Relaxed surfaces of Ta4Sn3O13 (R3m)

Miller indices refer to the conventional cell with roughly a = 7.4 Å, c = 18.6 Å. A slab's termination, or an adsorbate's site, needn't be the most stable one. Unless it was free, the lattice is the bulk crystal's, which may come from another functional.

A (0001) slab (26 O, 6 Sn and 8 Ta atoms), relaxed in r2SCAN with the first 17 atoms held:
40
Lattice="7.4612 0 0 -3.7306 6.4616 0 0 0 25.7358" pbc="T T F"
O -1.371 3.516 11.331
O 1.371 3.516 11.331
O 0 5.891 11.331
Ta 0 2.173 11.521
Ta -1.849 5.375 11.521
Ta 1.849 5.375 11.521
O 1.376 0.794 12.111
O 6.085 0.794 12.111
O 3.731 4.873 12.111
O 0 2.63 13.625
O -1.453 5.146 13.625
O 1.453 5.146 13.625
Sn 1.772 1.023 14.255
Sn 5.689 1.023 14.255
Sn 3.731 4.415 14.255
O 0 0 14.709
Ta 0 4.308 14.674
O 1.525 0.734 7.502
O 6.063 0.953 7.502
O 3.604 4.774 7.502
Ta 0 0 8.322
Sn 3.328 0.11 8.333
Sn 5.702 2.827 8.333
Sn 2.162 3.525 8.333
O 3.731 2.154 8.74
O -0.142 1.6 9.742
O 2.416 5.538 9.742
O -2.273 5.785 9.742
O -1.4 3.499 15.879
O 1.4 3.5 15.879
O 0 5.924 15.879
Ta -1.809 3.264 17.693
Ta 1.808 3.263 17.693
Ta 0 6.396 17.693
O 2.406 1.389 17.831
O 5.055 1.389 17.831
O 3.731 3.683 17.831
O 0 2.767 18.245
O -1.335 5.078 18.245
O 1.335 5.078 18.245

A (11-20) slab (39 O, 9 Sn and 12 Ta atoms), relaxed in r2SCAN:
60
Lattice="7.529 0 0 0.135 10.5989 0 0 0 27.1071" pbc="T T F"
O 1.942 1.733 6.901
Sn 1.826 7.734 8.09
Ta 1.917 2.804 8.266
O 0.426 3.951 8.296
O 7.587 6.694 8.274
O 3.393 4.028 8.425
O 5.661 4.982 9.544
Ta 7.5 5.378 9.564
O 2.178 6.173 9.679
O 1.316 8.844 9.784
Sn 7.242 10.203 9.818
O 1.961 1.843 9.901
Ta 3.803 5.133 9.946
O 5.816 8.755 9.967
O 0.781 4.08 10.966
O 7.225 6.676 11.107
O 4.359 6.589 11.162
O 3.477 3.938 11.326
Sn 1.527 7.746 11.564
Ta 5.626 7.915 11.638
Ta 1.721 2.605 11.693
Sn 5.24 2.27 11.802
O 7.264 9.389 12.048
O 0.371 1.439 12.227
O 3.305 1.403 12.196
O 4.326 9.272 12.2
O 5.578 0.729 13.554
O 1.968 3.396 13.554
O 5.072 3.435 13.554
Sn 3.594 4.915 13.554
O 5.931 7.527 13.554
O 1.918 10.034 13.554
Ta 3.757 10.473 13.554
Ta 7.581 10.564 13.554
O 0.371 1.439 14.88
O 3.305 1.403 14.911
O 4.326 9.272 14.908
O 7.264 9.389 15.059
Sn 5.24 2.27 15.305
Ta 1.721 2.605 15.414
Sn 1.527 7.746 15.543
Ta 5.626 7.915 15.469
O 3.477 3.938 15.781
O 4.359 6.589 15.945
O 7.225 6.676 16
O 0.781 4.08 16.141
O 5.816 8.755 17.14
O 1.961 1.843 17.206
Ta 3.803 5.133 17.161
O 1.316 8.844 17.323
Sn 7.242 10.203 17.289
O 2.178 6.173 17.428
Ta 7.5 5.378 17.543
O 5.661 4.982 17.563
O 3.393 4.028 18.682
Ta 1.917 2.804 18.841
O 0.426 3.951 18.811
O 7.587 6.694 18.833
Sn 1.826 7.734 19.017
O 1.942 1.733 20.207

A (10-11) slab (26 O, 6 Sn and 8 Ta atoms), relaxed in r2SCAN with the first 17 atoms held:
40
Lattice="7.4612 0 0 -3.7306 6.5398 0 0 0 28.077" pbc="T T F"
O 2.36 3.669 12.16
O 5.101 3.669 12.16
O 3.731 6.127 12.241
Ta 3.731 4.291 13.366
Sn 1.772 0.711 13.551
Sn 5.689 0.711 13.551
O 0 1.477 14.368
O 3.731 2.803 14.526
O -2.355 5.302 14.473
O 2.355 5.302 14.473
O 2.278 0.886 15.966
O 5.183 0.886 15.966
O 0 5.015 16.019
Sn 0 1.722 16.45
Ta 3.731 2.153 16.413
Ta -1.849 5.365 16.443
Ta 1.849 5.365 16.443
Sn -1.824 5.111 7.569
Sn 1.824 5.111 7.569
O 0 5.837 8.267
O -1.588 3.294 8.395
O 1.588 3.294 8.395
O -2.325 5.382 9.754
O 2.325 5.382 9.754
O 3.731 2.797 10.038
Ta 1.873 3.201 10.272
Ta 5.588 3.201 10.272
Sn 0 6.126 10.368
O 1.31 1.404 10.454
O 6.151 1.404 10.454
Ta 3.731 6.524 10.468
O 0 3.971 10.616
O 2.359 3.577 16.645
O 5.102 3.577 16.645
O 3.731 6.096 16.667
O 3.731 1.741 18.281
O -1.502 5.733 18.303
O 1.502 5.733 18.303
Ta 3.731 0.027 19.122
O 3.731 0.036 20.845

A (10-14) slab (39 O, 9 Sn and 12 Ta atoms), relaxed in r2SCAN with the first 24 atoms held:
60
Lattice="7.4612 0 0 0 10.5997 0 0 0 26.2315" pbc="T T F"
O 1.371 9.503 11.214
O 6.09 9.503 11.214
O 2.373 6.816 11.253
O 5.088 6.816 11.253
Ta 0 0.106 11.842
Ta 3.731 5.459 11.801
Sn 0 5.128 12.079
O 1.376 1.57 12.166
O 6.085 1.57 12.166
O 2.278 4.166 12.165
O 5.183 4.166 12.165
O 3.731 2.225 13.595
O 0 3.507 13.555
O 3.731 6.211 13.63
O 0 10.156 13.648
Ta 1.882 2.755 13.741
Ta 5.579 2.755 13.741
Sn 1.958 7.885 14.054
Sn 5.503 7.885 14.054
O 3.731 8.981 14.281
O 1.358 1.468 15.017
O 6.104 1.468 15.017
O 2.36 4.155 14.978
O 5.101 4.155 14.978
O 3.731 4.686 6.894
O 0 1.04 6.966
Ta 3.731 5.73 8.282
Ta 0 10.546 8.299
Sn 3.731 10.467 8.33
O 2.25 6.892 8.443
O 5.212 6.892 8.443
O 1.658 9.595 8.387
O 5.803 9.596 8.386
O 0 7.732 9.749
O 3.73 8.923 9.764
O 0.001 1.037 9.872
O 3.73 4.748 9.924
Ta 1.861 8.094 9.95
Ta 5.6 8.094 9.952
Sn 1.781 2.654 10.343
Sn 5.68 2.654 10.345
O 0 3.737 10.515
Ta 7.441 0.137 15.695
Ta 3.73 5.232 15.697
Sn 3.656 10.45 15.824
O 6.001 9.38 15.891
O 1.557 9.504 15.944
O 2.329 6.783 16.005
O 5.181 6.77 15.968
O 7.394 0.907 17.371
O 3.738 4.713 17.41
Ta 5.584 7.887 17.433
Ta 1.954 7.9 17.504
O 3.799 8.827 17.49
O 0.019 8.099 17.71
Sn 0.449 2.852 18.067
O 6.182 3.619 18.476
O 5.331 6.669 18.726
O 2.281 6.907 18.885
Sn 4.664 4.686 19.323
